Relaxed structures from a DFT study of Si on Al's site at the 1/2⟨110⟩ edge dislocation in Al (Fm-3m)

They can include metastable forms and reference structures, such as a clean host or a free molecule. Learned potentials proposed many of the starting structures, and made any amorphous part.

The defect in the dipole's cell (Al743Si), relaxed in PBEsol with the first 502 atoms held:
744
Lattice="44.2214 0 0 0.0733 27.8419 2.4589 0 0 9.8355" pbc="T T T"
Al 5.705 1.381 0.748
Al 17.616 1.38 0.744
Al 8.663 1.494 0.717
Al 11.652 1.538 0.703
Al 14.649 1.497 0.713
Al 41.128 0.952 0.814
Al 44.054 1.094 0.795
Al 2.763 1.239 0.775
Al 20.571 1.227 0.774
Al 29.549 7.71 0.784
Al 32.38 7.662 0.786
Al 35.214 7.672 0.785
Al 38.047 7.735 0.78
Al 26.724 7.805 0.781
Al 40.875 7.838 0.775
Al 23.913 7.932 0.781
Al 43.688 7.966 0.775
Al 2.254 8.104 0.787
Al 21.132 8.079 0.795
Al 18.395 8.247 0.841
Al 4.997 8.258 0.827
Al 7.69 8.405 0.917
Al 15.707 8.394 0.939
Al 10.361 8.413 1.019
Al 13.035 8.398 1.031
Al 7.086 3.719 1.524
Al 16.238 3.718 1.517
Al 10.112 3.793 1.476
Al 13.195 3.79 1.47
Al 39.597 3.172 1.621
Al 42.499 3.298 1.605
Al 1.188 3.435 1.587
Al 22.164 3.411 1.589
Al 4.118 3.578 1.564
Al 19.221 3.568 1.561
Al 30.992 10.008 1.591
Al 33.796 9.988 1.591
Al 36.602 10.023 1.591
Al 28.193 10.083 1.593
Al 39.405 10.11 1.591
Al 25.406 10.202 1.598
Al 42.198 10.234 1.595
Al 0.751 10.38 1.605
Al 22.637 10.352 1.61
Al 3.505 10.539 1.625
Al 19.889 10.521 1.634
Al 41.995 17.297 1.618
Al 0.529 17.454 1.637
Al 3.306 17.599 1.646
Al 6.101 17.719 1.649
Al 17.312 17.719 1.646
Al 8.904 17.8 1.65
Al 11.71 17.828 1.65
Al 14.514 17.8 1.649
Al 6.241 10.697 1.658
Al 17.155 10.689 1.668
Al 8.977 10.79 1.696
Al 11.7 10.8 1.716
Al 14.421 10.78 1.704
Al 11.655 6.036 2.095
Al 8.524 6.027 2.199
Al 14.783 6.018 2.173
Al 5.454 5.922 2.335
Al 17.883 5.912 2.322
Al 32.364 5.342 2.441
Al 29.497 5.393 2.436
Al 35.23 5.352 2.439
Al 38.097 5.42 2.431
Al 26.625 5.492 2.425
Al 40.967 5.527 2.42
Al 23.745 5.62 2.411
Al 43.842 5.652 2.407
Al 2.512 5.784 2.388
Al 20.845 5.761 2.386
Al 37.968 12.394 2.403
Al 40.745 12.508 2.413
Al 43.51 12.657 2.426
Al 2.047 12.819 2.445
Al 21.346 12.799 2.448
Al 1.468 26.739 2.443
Al 4.394 26.88 2.424
Al 19.069 26.879 2.423
Al 7.321 27.003 2.404
Al 16.133 27.007 2.401
Al 4.802 12.976 2.467
Al 18.598 12.964 2.473
Al 7.563 13.094 2.491
Al 10.326 13.146 2.512
Al 13.083 13.143 2.515
Al 15.841 13.085 2.497
Al 43.249 19.729 2.456
Al 1.818 19.867 2.466
Al 4.633 19.992 2.464
Al 18.784 19.995 2.46
Al 7.463 20.091 2.46
Al 10.297 20.148 2.455
Al 13.13 20.15 2.454
Al 15.961 20.096 2.456
Al 42.76 26.595 2.463
Al 1.297 1.166 3.244
Al 4.233 1.311 3.221
Al 19.095 1.305 3.219
Al 7.181 1.444 3.191
Al 16.135 1.446 3.186
Al 10.153 1.526 3.166
Al 13.155 1.528 3.164
Al 30.964 7.679 3.245
Al 33.797 7.66 3.245
Al 36.631 7.697 3.241
Al 28.135 7.753 3.241
Al 39.463 7.782 3.236
Al 25.316 7.866 3.239
Al 42.284 7.9 3.233
Al 0.865 8.034 3.237
Al 22.517 8.003 3.244
Al 42.077 14.936 3.246
Al 39.665 0.886 3.283
Al 42.591 1.023 3.263
Al 3.632 8.179 3.261
Al 19.757 8.16 3.271
Al 6.349 8.34 3.325
Al 17.047 8.333 3.343
Al 0.611 15.098 3.266
Al 20.027 15.244 3.281
Al 3.373 15.255 3.282
Al 6.145 15.385 3.292
Al 17.263 15.379 3.293
Al 8.927 15.467 3.3
Al 11.709 15.494 3.305
Al 14.488 15.464 3.302
Al 0.233 22.114 3.297
Al 3.112 22.243 3.283
Al 5.983 22.359 3.272
Al 8.851 22.444 3.263
Al 14.583 22.448 3.261
Al 17.453 22.364 3.269
Al 11.717 22.477 3.258
Al 9.027 8.428 3.433
Al 11.697 8.394 3.499
Al 14.37 8.41 3.452
Al 11.652 3.796 3.923
Al 2.65 3.506 4.036
Al 20.697 3.488 4.035
Al 17.735 3.647 4
Al 5.596 3.651 4.005
Al 8.59 3.769 3.958
Al 14.726 3.768 3.95
Al 32.394 9.991 4.05
Al 35.199 9.999 4.049
Al 38.005 10.061 4.05
Al 38.147 3.118 4.088
Al 41.047 3.233 4.072
Al 23.627 3.337 4.059
Al 43.952 3.366 4.055
Al 29.592 10.04 4.051
Al 26.798 10.138 4.054
Al 40.803 10.168 4.051
Al 24.019 10.274 4.062
Al 43.587 10.305 4.057
Al 21.261 10.434 4.079
Al 2.13 10.458 4.072
Al 4.874 10.62 4.099
Al 18.521 10.609 4.109
Al 15.787 10.747 4.146
Al 7.609 10.757 4.136
Al 43.371 17.377 4.088
Al 1.915 17.529 4.102
Al 4.702 17.663 4.107
Al 18.706 17.662 4.103
Al 7.502 17.765 4.108
Al 10.307 17.821 4.109
Al 13.113 17.821 4.108
Al 15.914 17.766 4.107
Al 42.873 24.327 4.119
Al 1.567 24.467 4.101
Al 4.472 24.598 4.084
Al 18.979 24.6 4.082
Al 7.372 24.71 4.068
Al 16.072 24.715 4.065
Al 10.271 24.779 4.057
Al 13.17 24.782 4.056
Al 10.341 10.801 4.169
Al 13.059 10.794 4.173
Al 10.096 6.039 4.586
Al 13.213 6.032 4.57
Al 6.968 5.985 4.738
Al 16.353 5.978 4.715
Al 19.376 5.836 4.822
Al 3.973 5.853 4.828
Al 11.724 27.094 4.846
Al 33.797 5.339 4.899
Al 28.062 5.438 4.89
Al 36.663 5.38 4.894
Al 39.532 5.47 4.885
Al 25.187 5.554 4.878
Al 42.403 5.588 4.873
Al 1.063 5.718 4.858
Al 22.299 5.689 4.859
Al 39.358 12.445 4.867
Al 42.129 12.58 4.878
Al 0.669 12.738 4.894
Al 22.72 12.714 4.894
Al 3.424 12.899 4.914
Al 19.973 12.884 4.919
Al 6.181 13.042 4.938
Al 17.221 13.032 4.944
Al 41.868 19.656 4.902
Al 0.419 19.799 4.922
Al 3.223 19.931 4.925
Al 6.047 20.046 4.921
Al 17.374 20.05 4.917
Al 8.88 20.126 4.916
Al 14.546 20.129 4.914
Al 11.713 20.156 4.913
Al 41.292 26.522 4.933
Al 44.226 26.667 4.911
Al 2.931 26.811 4.892
Al 5.857 26.946 4.872
Al 17.601 26.947 4.871
Al 8.787 27.05 4.854
Al 14.664 27.054 4.852
Al 8.945 13.128 4.961
Al 14.462 13.121 4.967
Al 11.705 13.151 4.976
Al 8.663 1.494 5.635
Al 11.652 1.538 5.621
Al 14.649 1.497 5.631
Al 41.128 0.952 5.732
Al 44.054 1.094 5.713
Al 2.763 1.239 5.692
Al 20.571 1.227 5.692
Al 5.705 1.381 5.666
Al 17.616 1.38 5.662
Al 29.549 7.71 5.702
Al 32.38 7.662 5.704
Al 35.214 7.672 5.702
Al 38.047 7.735 5.698
Al 26.724 7.805 5.698
Al 40.875 7.838 5.693
Al 23.913 7.932 5.698
Al 43.688 7.966 5.693
Al 2.254 8.104 5.704
Al 21.132 8.079 5.712
Al 4.997 8.258 5.745
Al 40.7 14.858 5.694
Al 43.454 15.017 5.716
Al 1.99 15.178 5.734
Al 21.405 15.164 5.73
Al 4.758 15.325 5.746
Al 18.647 15.317 5.747
Al 1.674 22.179 5.749
Al 4.548 22.304 5.736
Al 18.89 22.308 5.734
Al 7.418 22.407 5.726
Al 16.018 22.412 5.723
Al 10.284 22.468 5.719
Al 13.15 22.47 5.718
Al 18.395 8.247 5.759
Al 7.69 8.405 5.835
Al 7.536 15.433 5.756
Al 15.876 15.428 5.757
Al 10.318 15.488 5.762
Al 13.099 15.486 5.763
Al 43.008 22.048 5.767
Al 10.361 8.413 5.937
Al 13.035 8.397 5.948
Al 15.707 8.394 5.856
Al 7.086 3.719 6.442
Al 16.238 3.718 6.435
Al 10.112 3.792 6.393
Al 13.195 3.789 6.388
Al 39.597 3.172 6.539
Al 42.499 3.298 6.522
Al 1.188 3.435 6.505
Al 22.164 3.411 6.507
Al 4.118 3.578 6.481
Al 19.221 3.568 6.479
Al 30.992 10.008 6.509
Al 33.796 9.988 6.508
Al 36.602 10.023 6.508
Al 28.193 10.083 6.511
Al 39.405 10.11 6.509
Al 25.406 10.202 6.516
Al 42.198 10.234 6.512
Al 0.751 10.38 6.522
Al 22.637 10.352 6.528
Al 3.505 10.539 6.543
Al 41.995 17.297 6.536
Al 5.922 24.658 6.534
Al 17.525 24.662 6.532
Al 8.822 24.752 6.52
Al 11.72 24.79 6.514
Al 14.621 24.756 6.518
Al 19.889 10.521 6.552
Al 6.241 10.697 6.576
Al 17.155 10.689 6.586
Al 8.977 10.79 6.614
Al 11.7 10.8 6.634
Al 14.421 10.78 6.622
Al 0.529 17.454 6.555
Al 3.306 17.599 6.564
Al 6.101 17.719 6.567
Al 17.312 17.719 6.564
Al 8.904 17.8 6.567
Al 11.71 17.828 6.567
Al 14.514 17.8 6.566
Al 0.112 24.398 6.568
Al 3.02 24.534 6.551
Al 11.655 6.036 7.013
Al 8.525 6.027 7.116
Al 14.782 6.018 7.09
Al 17.883 5.912 7.24
Al 38.097 5.42 7.349
Al 26.625 5.492 7.343
Al 40.967 5.527 7.338
Al 23.745 5.62 7.328
Al 43.842 5.652 7.325
Al 2.512 5.784 7.306
Al 20.845 5.761 7.304
Al 5.454 5.922 7.253
Al 37.968 12.394 7.321
Al 40.745 12.508 7.331
Al 43.51 12.657 7.344
Al 4.394 26.88 7.342
Al 19.069 26.879 7.341
Al 7.321 27.003 7.321
Al 16.133 27.007 7.319
Al 10.255 27.081 7.307
Al 13.195 27.084 7.307
Al 32.364 5.342 7.358
Al 29.497 5.393 7.354
Al 35.23 5.352 7.356
Al 2.047 12.819 7.362
Al 21.346 12.799 7.365
Al 4.802 12.976 7.385
Al 18.598 12.964 7.391
Al 7.563 13.094 7.408
Al 10.326 13.146 7.43
Al 13.083 13.143 7.433
Al 15.841 13.085 7.415
Al 43.249 19.729 7.374
Al 1.818 19.867 7.383
Al 4.633 19.992 7.382
Al 18.784 19.995 7.377
Al 7.463 20.091 7.377
Al 10.297 20.148 7.373
Al 13.13 20.15 7.372
Al 15.961 20.096 7.374
Al 42.76 26.595 7.38
Al 1.468 26.739 7.361
Al 4.233 1.311 8.139
Al 19.095 1.305 8.136
Al 7.181 1.444 8.108
Al 16.135 1.446 8.104
Al 10.153 1.526 8.083
Al 13.154 1.528 8.081
Al 39.665 0.886 8.2
Al 42.591 1.023 8.18
Al 1.297 1.166 8.161
Al 30.964 7.68 8.162
Al 33.797 7.66 8.162
Al 36.631 7.697 8.159
Al 28.135 7.753 8.158
Al 39.463 7.782 8.153
Al 25.316 7.866 8.156
Al 42.284 7.9 8.15
Al 0.865 8.034 8.155
Al 22.518 8.003 8.161
Al 3.632 8.179 8.178
Al 19.757 8.159 8.188
Al 6.349 8.34 8.242
Al 42.077 14.936 8.164
Al 0.611 15.098 8.184
Al 20.027 15.244 8.198
Al 3.373 15.255 8.199
Al 6.145 15.385 8.21
Al 17.263 15.379 8.211
Al 8.927 15.467 8.218
Al 11.709 15.494 8.223
Al 14.488 15.464 8.22
Al 0.233 22.114 8.215
Al 3.112 22.243 8.201
Al 5.983 22.359 8.19
Al 8.851 22.444 8.18
Al 14.583 22.448 8.178
Al 17.453 22.364 8.187
Al 11.717 22.477 8.176
Al 17.047 8.334 8.26
Al 9.026 8.428 8.35
Al 11.697 8.394 8.416
Al 14.37 8.41 8.369
Al 11.652 3.796 8.841
Al 17.735 3.647 8.917
Al 5.597 3.651 8.922
Al 8.59 3.769 8.875
Al 14.726 3.768 8.867
Al 38.147 3.118 9.005
Al 41.047 3.233 8.989
Al 23.627 3.337 8.976
Al 43.952 3.366 8.972
Al 2.649 3.506 8.953
Al 20.697 3.488 8.953
Al 29.592 10.04 8.968
Al 32.394 9.991 8.967
Al 35.199 9.999 8.967
Al 26.798 10.138 8.971
Al 38.005 10.061 8.967
Al 40.803 10.168 8.969
Al 24.019 10.274 8.979
Al 43.587 10.305 8.975
Al 21.261 10.434 8.996
Al 2.13 10.458 8.99
Al 4.874 10.62 9.017
Al 18.522 10.609 9.026
Al 43.371 17.377 9.005
Al 1.915 17.529 9.019
Al 4.702 17.663 9.024
Al 18.706 17.662 9.021
Al 7.502 17.765 9.025
Al 10.307 17.821 9.026
Al 13.113 17.821 9.025
Al 15.914 17.766 9.024
Al 42.874 24.327 9.037
Al 1.567 24.467 9.018
Al 4.472 24.598 9.001
Al 18.979 24.6 8.999
Al 7.372 24.71 8.985
Al 16.072 24.715 8.983
Al 10.271 24.779 8.975
Al 13.17 24.782 8.974
Al 15.787 10.747 9.063
Al 7.609 10.757 9.053
Al 10.341 10.801 9.086
Al 13.059 10.794 9.09
Al 10.095 6.039 9.503
Al 13.213 6.032 9.488
Al 16.352 5.978 9.631
Al 19.376 5.836 9.739
Al 3.973 5.853 9.745
Al 6.968 5.985 9.654
Al 33.797 5.339 9.816
Al 28.062 5.438 9.807
Al 36.663 5.38 9.811
Al 39.532 5.47 9.802
Al 25.187 5.554 9.795
Al 42.403 5.588 9.79
Al 1.063 5.718 9.775
Al 22.299 5.689 9.777
Al 39.358 12.445 9.784
Al 42.129 12.58 9.795
Al 0.669 12.738 9.811
Al 22.72 12.714 9.812
Al 3.424 12.899 9.832
Al 19.973 12.884 9.837
Al 41.868 19.656 9.819
Al 0.419 19.799 9.839
Al 3.223 19.932 9.842
Al 6.047 20.046 9.838
Al 17.374 20.05 9.834
Al 8.88 20.126 9.833
Al 14.546 20.129 9.831
Al 11.713 20.156 9.83
Al 44.226 26.667 9.828
Al 2.931 26.811 9.81
Al 5.857 26.946 9.79
Al 17.601 26.948 9.788
Al 8.787 27.05 9.771
Al 11.724 27.094 9.764
Al 14.664 27.054 9.77
Al 6.181 13.042 9.855
Al 17.221 13.032 9.861
Al 8.945 13.128 9.878
Al 14.462 13.122 9.884
Al 11.705 13.151 9.893
Al 41.292 26.522 9.85
Al 40.7 14.858 10.611
Al 43.454 15.017 10.633
Al 21.405 15.164 10.648
Al 7.418 22.407 10.643
Al 16.018 22.412 10.64
Al 10.284 22.468 10.636
Al 13.15 22.47 10.635
Al 1.99 15.178 10.651
Al 4.758 15.325 10.664
Al 18.647 15.317 10.664
Al 7.536 15.433 10.673
Al 15.876 15.428 10.674
Al 10.318 15.488 10.68
Al 13.099 15.486 10.681
Al 43.008 22.048 10.684
Al 1.674 22.179 10.666
Al 4.548 22.304 10.654
Al 18.89 22.308 10.651
Al 17.525 24.662 11.449
Al 8.822 24.751 11.437
Al 11.72 24.79 11.431
Al 14.621 24.756 11.435
Al 0.112 24.398 11.485
Al 3.02 24.534 11.468
Al 5.922 24.658 11.452
Al 10.255 27.081 12.225
Al 13.195 27.084 12.224
Al 32.328 0.725 0.85
Al 35.265 0.736 0.847
Al 29.395 0.792 0.84
Al 38.201 0.827 0.834
Al 26.458 0.916 0.82
Al 23.518 1.068 0.798
Al 31.072 17.043 1.529
Al 33.794 17.011 1.524
Al 36.52 17.03 1.548
Al 33.797 3.026 1.643
Al 27.997 3.137 1.628
Al 30.899 3.051 1.641
Al 36.696 3.072 1.635
Al 25.087 3.264 1.61
Al 28.346 17.116 1.57
Al 39.256 17.136 1.587
Al 25.61 17.271 1.602
Al 22.864 17.442 1.627
Al 20.098 17.596 1.641
Al 32.468 19.4 2.211
Al 35.135 19.389 2.24
Al 37.801 19.423 2.34
Al 29.794 19.464 2.26
Al 32.403 12.329 2.394
Al 35.185 12.332 2.396
Al 29.628 12.379 2.4
Al 26.857 12.482 2.41
Al 24.096 12.63 2.425
Al 27.103 19.543 2.386
Al 40.499 19.578 2.421
Al 24.37 19.715 2.44
Al 22.011 26.726 2.445
Al 21.593 19.865 2.459
Al 30.886 26.296 2.524
Al 33.87 26.266 2.529
Al 36.866 26.334 2.521
Al 27.916 26.413 2.5
Al 39.819 26.451 2.488
Al 24.959 26.566 2.469
Al 22.046 1.147 3.245
Al 31.038 14.695 3.188
Al 33.793 14.666 3.184
Al 36.555 14.694 3.2
Al 28.283 14.772 3.21
Al 39.319 14.789 3.223
Al 25.528 14.91 3.235
Al 33.8 0.723 3.31
Al 27.925 0.85 3.29
Al 30.861 0.751 3.305
Al 36.734 0.774 3.3
Al 24.988 0.99 3.269
Al 22.781 15.079 3.26
Al 26.16 21.957 3.349
Al 41.551 21.98 3.325
Al 23.224 22.107 3.302
Al 20.331 22.245 3.282
Al 38.573 21.845 3.401
Al 29.225 21.839 3.462
Al 32.291 21.774 3.546
Al 35.463 21.772 3.57
Al 32.435 17.023 3.983
Al 35.154 17.012 3.994
Al 29.712 17.073 4
Al 37.888 17.07 4.027
Al 26.978 17.184 4.044
Al 32.349 3.029 4.102
Al 35.247 3.041 4.099
Al 29.448 3.088 4.094
Al 26.543 3.197 4.078
Al 40.624 17.215 4.063
Al 24.24 17.358 4.074
Al 21.483 17.522 4.094
Al 39.93 24.182 4.146
Al 24.832 24.305 4.127
Al 21.897 24.459 4.101
Al 30.822 24.046 4.219
Al 33.875 24.004 4.216
Al 27.801 24.146 4.162
Al 36.95 24.058 4.198
Al 31.117 19.417 4.687
Al 33.792 19.415 4.67
Al 36.464 19.384 4.746
Al 28.448 19.469 4.792
Al 39.144 19.496 4.846
Al 30.932 5.36 4.898
Al 31.015 12.347 4.856
Al 33.794 12.323 4.853
Al 28.241 12.425 4.863
Al 36.576 12.357 4.859
Al 25.475 12.552 4.875
Al 25.742 19.632 4.876
Al 22.986 19.793 4.911
Al 20.192 19.934 4.919
Al 26.437 26.487 4.944
Al 23.484 26.647 4.916
Al 20.539 26.804 4.892
Al 32.381 26.282 4.992
Al 35.371 26.29 4.984
Al 29.396 26.352 4.974
Al 38.345 26.387 4.964
Al 32.416 14.673 5.643
Al 35.172 14.674 5.65
Al 26.459 0.915 5.738
Al 23.518 1.067 5.716
Al 29.661 14.725 5.656
Al 37.937 14.733 5.671
Al 26.904 14.833 5.681
Al 24.154 14.993 5.706
Al 21.775 22.178 5.75
Al 32.33 0.725 5.769
Al 35.269 0.741 5.767
Al 29.391 0.794 5.758
Al 38.2 0.825 5.751
Al 40.075 21.911 5.811
Al 24.683 22.034 5.777
Al 37.03 21.795 5.939
Al 27.673 21.883 5.858
Al 30.786 21.794 6.019
Al 33.873 21.78 6.047
Al 31.075 17.04 6.449
Al 33.79 17.021 6.444
Al 27.996 3.138 6.545
Al 25.086 3.264 6.527
Al 36.519 17.031 6.468
Al 28.345 17.112 6.481
Al 39.256 17.136 6.505
Al 25.61 17.269 6.519
Al 22.864 17.442 6.545
Al 20.437 24.532 6.55
Al 33.797 3.026 6.561
Al 30.898 3.05 6.558
Al 36.698 3.073 6.553
Al 20.098 17.596 6.558
Al 29.303 24.076 6.648
Al 38.446 24.113 6.63
Al 26.315 24.221 6.603
Al 41.406 24.255 6.59
Al 23.362 24.383 6.572
Al 32.354 24.029 6.693
Al 35.422 24.023 6.668
Al 32.444 19.439 7.132
Al 29.779 19.42 7.208
Al 35.12 19.399 7.153
Al 32.404 12.329 7.312
Al 35.184 12.334 7.315
Al 29.628 12.38 7.317
Al 26.857 12.482 7.328
Al 24.096 12.629 7.343
Al 37.796 19.423 7.258
Al 27.095 19.541 7.297
Al 40.497 19.578 7.338
Al 24.367 19.714 7.357
Al 21.592 19.866 7.376
Al 30.882 26.31 7.443
Al 36.862 26.331 7.434
Al 27.918 26.412 7.419
Al 39.82 26.451 7.406
Al 24.961 26.564 7.389
Al 22.011 26.726 7.363
Al 33.882 26.279 7.454
Al 31.039 14.696 8.106
Al 33.791 14.672 8.103
Al 36.553 14.696 8.118
Al 28.284 14.773 8.128
Al 39.319 14.789 8.141
Al 30.86 0.749 8.223
Al 33.798 0.721 8.227
Al 36.737 0.777 8.22
Al 27.926 0.85 8.207
Al 24.989 0.99 8.186
Al 22.046 1.147 8.163
Al 25.528 14.907 8.152
Al 22.78 15.079 8.178
Al 41.551 21.98 8.241
Al 23.224 22.108 8.22
Al 20.33 22.245 8.199
Al 38.572 21.845 8.322
Al 26.16 21.953 8.264
Al 29.227 21.821 8.422
Al 32.354 21.804 8.547
Al 35.458 21.778 8.466
Al 32.428 17.048 8.903
Al 35.151 17.018 8.91
Al 29.715 17.072 8.925
Al 37.886 17.071 8.945
Al 32.348 3.03 9.019
Al 35.246 3.041 9.018
Al 29.448 3.089 9.012
Al 26.543 3.198 8.997
Al 26.975 17.178 8.959
Al 40.623 17.216 8.98
Al 24.238 17.356 8.992
Al 21.483 17.522 9.012
Al 24.835 24.302 9.045
Al 21.897 24.459 9.019
Al 30.812 24.044 9.12
Al 27.804 24.142 9.083
Al 36.944 24.057 9.109
Al 39.932 24.183 9.067
Al 33.905 24.023 9.16
Al 33.781 19.426 9.585
Al 31.102 19.504 9.641
Al 28.426 19.444 9.71
Al 36.456 19.388 9.66
Al 30.931 5.361 9.816
Al 31.016 12.346 9.772
Al 33.794 12.323 9.771
Al 28.24 12.424 9.78
Al 36.577 12.356 9.776
Al 25.475 12.552 9.794
Al 39.141 19.496 9.763
Al 25.734 19.63 9.796
Al 22.984 19.793 9.829
Al 20.191 19.933 9.837
Al 23.485 26.645 9.833
Al 20.54 26.803 9.81
Al 29.397 26.35 9.892
Al 32.376 26.275 9.91
Al 35.38 26.297 9.91
Al 38.345 26.386 9.88
Al 26.438 26.485 9.861
Al 29.66 14.721 10.575
Al 32.415 14.674 10.558
Al 35.173 14.672 10.566
Al 37.938 14.732 10.588
Al 26.905 14.835 10.6
Al 24.155 14.993 10.624
Al 40.077 21.91 10.729
Al 24.684 22.033 10.696
Al 21.774 22.178 10.667
Al 27.663 21.873 10.773
Al 37.024 21.795 10.853
Si 30.722 21.871 10.896
Al 33.922 21.768 10.992
Al 38.443 24.112 11.543
Al 26.313 24.221 11.521
Al 41.408 24.255 11.509
Al 23.362 24.383 11.489
Al 20.437 24.532 11.468
Al 32.325 23.984 11.582
Al 35.437 24.028 11.603
Al 29.3 24.072 11.559
